Relaxed structures: P42/nmc HfO2(101) on P-6m2 InSe(0001)

2 cells of HfO2(101) on 3 of InSe(0001), with [1-1-1] along [1-100]; the film is strained by −2.2% and −3.6% in the plane and +5.8% along its normal. The learned potential PET-MAD placed the film on the substrate, for up to three pairs of terminations. DFT then relaxed up to 6 Å on each side of the interface, with the rest of the substrate held and the rest of the film rigid, and the same atoms of each slab alone.

The interface (28 Hf, 24 In, 56 O and 24 Se atoms), relaxed in r2SCAN+rVV10:
132
Lattice="0 6.9732 0 -6.039 -3.4866 0 0 0 67.2" pbc="T T F"
Se -6.034 -3.48 6.737
Se -4.021 0.007 6.737
Se -2.008 3.493 6.737
In -6.034 -1.156 8.009
In -2.008 -1.156 8.009
In -4.021 2.331 8.009
In -2.013 -1.162 10.798
In -4.026 2.324 10.798
In 0 2.324 10.798
Se -4.026 0 12.066
Se 0 0 12.066
Se -2.013 3.487 12.066
Se -4.026 -2.324 15.188
Se -2.013 1.162 15.188
Se 0 4.649 15.188
In -4.026 0 16.456
In 0 0 16.456
In -2.013 3.487 16.456
In -4.026 0 19.243
In 0 0 19.243
In -2.013 3.487 19.243
Se -4.026 -2.324 20.512
Se -2.013 1.162 20.512
Se 0 4.649 20.512
Se -4.026 0 23.633
Se 0 0 23.633
Se -2.013 3.487 23.633
In -2.013 -1.162 24.901
In -4.026 2.324 24.901
In 0 2.324 24.901
In -2.013 -1.162 27.689
In -4.026 2.324 27.689
In 0 2.324 27.689
Se -4.026 0 28.956
Se 0 0 28.956
Se -2.013 3.487 28.956
Se -4.026 -2.324 32.078
Se -2.013 1.162 32.078
Se 0 4.649 32.078
In -4.02 0.004 33.342
In -0.006 0.003 33.34
In -2.013 3.478 33.35
In -4.043 0.011 36.128
In -6.038 3.451 36.124
In -1.984 3.487 36.143
Se -4.027 4.645 37.343
Se -2.005 1.145 37.423
Se -6.033 1.157 37.408
O -4.165 1.329 40.071
O -1.09 3.105 40.073
O -0.956 6.291 40.198
O -4.001 4.592 40.434
Hf -2.065 1.232 40.634
Hf -5.038 -0.591 41.14
Hf -5.084 2.924 41.092
Hf -2.014 4.696 41.092
O -3.035 -0.324 41.657
O -0.227 1.295 41.656
O -5.994 1.074 41.949
O -2.892 2.672 41.902
O -5.079 3.082 43.164
O -2.152 4.772 43.163
O -4.908 -0.812 43.331
O -1.914 0.977 43.69
Hf -6.019 1.112 44.008
Hf -2.971 2.807 43.959
Hf -6.029 -2.35 44.211
Hf -3.016 -0.609 44.21
O -4.138 1.242 44.7
O -1.033 3.035 44.7
O -3.887 4.398 45.037
O -0.855 6.12 45.03
O -3.062 -0.516 46.29
O -0.043 1.227 46.29
O -5.869 0.849 46.617
O -2.849 2.592 46.617
Hf -3.932 4.475 47.099
Hf -0.912 6.218 47.099
Hf -3.972 1.05 47.337
Hf -0.952 2.793 47.337
O -5.056 2.935 47.823
O -2.036 4.679 47.823
O -4.841 -0.931 48.148
O -1.821 0.812 48.148
O -4.039 1.177 49.39
O -1.02 2.92 49.39
O -3.826 4.285 49.717
O -0.807 6.028 49.717
Hf -4.909 -0.805 50.199
Hf -1.89 0.938 50.199
Hf -4.949 2.743 50.437
Hf -1.929 4.486 50.437
O -6.033 -2.345 50.923
O -3.014 -0.602 50.923
O -5.818 0.762 51.248
O -2.798 2.505 51.248
O -5.017 2.87 52.49
O -1.997 4.613 52.49
O -4.804 -0.996 52.817
O -1.784 0.748 52.817
Hf -5.886 0.887 53.299
Hf -2.867 2.631 53.299
Hf -5.926 -2.538 53.537
Hf -2.907 -0.795 53.537
O -3.991 1.091 54.023
O -0.971 2.834 54.023
O -3.776 4.198 54.348
O -0.756 5.941 54.348
O -5.97 -2.461 55.596
O -2.95 -0.718 55.596
O -5.774 0.689 55.901
O -2.755 2.432 55.901
Hf -3.832 4.303 56.443
Hf -0.813 6.046 56.443
Hf -3.857 0.852 56.603
Hf -0.837 2.595 56.603
O -4.936 2.727 57.177
O -1.916 4.47 57.177
O -4.752 -1.083 57.427
O -1.732 0.66 57.427
O -3.895 0.919 58.654
O -0.876 2.662 58.654
O -3.735 4.136 58.879
O -0.715 5.879 58.879
Hf -4.825 -0.956 59.528
Hf -1.805 0.788 59.528
Hf -4.813 2.526 59.565
Hf -1.794 4.269 59.565
O -5.88 -2.611 60.295
O -2.86 -0.868 60.295
O -5.767 0.664 60.458
O -2.747 2.407 60.458

The strained slab of P42/nmc HfO2(101) alone (28 Hf and 56 O atoms), relaxed in r2SCAN+rVV10:
84
Lattice="0 6.9732 0 -6.039 -3.4866 0 0 0 33.6" pbc="T T F"
O -4.106 1.326 6.62
O -1.094 3.054 6.633
O -0.962 6.301 6.764
O -3.991 4.579 6.918
Hf -2.066 1.223 7.299
Hf -5.066 2.908 7.617
Hf -2.006 4.677 7.616
Hf -5.035 -0.615 7.67
O -3.053 -0.36 8.235
O -0.186 1.286 8.238
O -5.978 1.057 8.466
O -2.901 2.693 8.473
O -5.082 3.059 9.702
O -2.126 4.767 9.698
O -4.911 -0.808 9.889
O -1.911 0.972 10.195
Hf -6.011 1.103 10.535
Hf -2.97 2.806 10.529
Hf -6.025 -2.36 10.739
Hf -3.009 -0.618 10.738
O -4.128 1.238 11.245
O -1.033 3.027 11.244
O -3.883 4.396 11.569
O -0.852 6.116 11.564
O -3.058 -0.521 12.823
O -0.038 1.222 12.823
O -5.864 0.843 13.15
O -2.845 2.587 13.15
Hf -3.928 4.47 13.632
Hf -0.908 6.213 13.632
Hf -3.967 1.044 13.87
Hf -0.948 2.788 13.87
O -5.052 2.93 14.356
O -2.032 4.673 14.356
O -4.837 -0.936 14.681
O -1.817 0.807 14.681
O -4.035 1.171 15.923
O -1.016 2.915 15.923
O -3.822 4.279 16.25
O -0.803 6.023 16.25
Hf -4.905 -0.811 16.732
Hf -1.886 0.933 16.732
Hf -4.945 2.737 16.97
Hf -1.925 4.48 16.97
O -6.029 -2.351 17.456
O -3.01 -0.607 17.456
O -5.814 0.756 17.781
O -2.794 2.5 17.781
O -5.013 2.864 19.023
O -1.993 4.607 19.023
O -4.8 -1.001 19.35
O -1.78 0.742 19.35
Hf -5.882 0.882 19.832
Hf -2.863 2.625 19.832
Hf -5.922 -2.543 20.07
Hf -2.903 -0.8 20.07
O -3.987 1.085 20.556
O -0.967 2.829 20.556
O -3.772 4.192 20.881
O -0.752 5.936 20.881
O -5.966 -2.467 22.129
O -2.946 -0.723 22.129
O -5.77 0.683 22.434
O -2.75 2.427 22.434
Hf -3.828 4.297 22.976
Hf -0.809 6.04 22.976
Hf -3.852 0.846 23.136
Hf -0.833 2.589 23.136
O -4.932 2.721 23.709
O -1.912 4.465 23.709
O -4.748 -1.089 23.96
O -1.728 0.655 23.96
O -3.891 0.914 25.187
O -0.872 2.657 25.187
O -3.731 4.13 25.412
O -0.711 5.873 25.412
Hf -4.821 -0.961 26.061
Hf -1.801 0.782 26.061
Hf -4.809 2.521 26.098
Hf -1.79 4.264 26.098
O -5.876 -2.617 26.828
O -2.856 -0.873 26.828
O -5.763 0.658 26.99
O -2.743 2.402 26.99
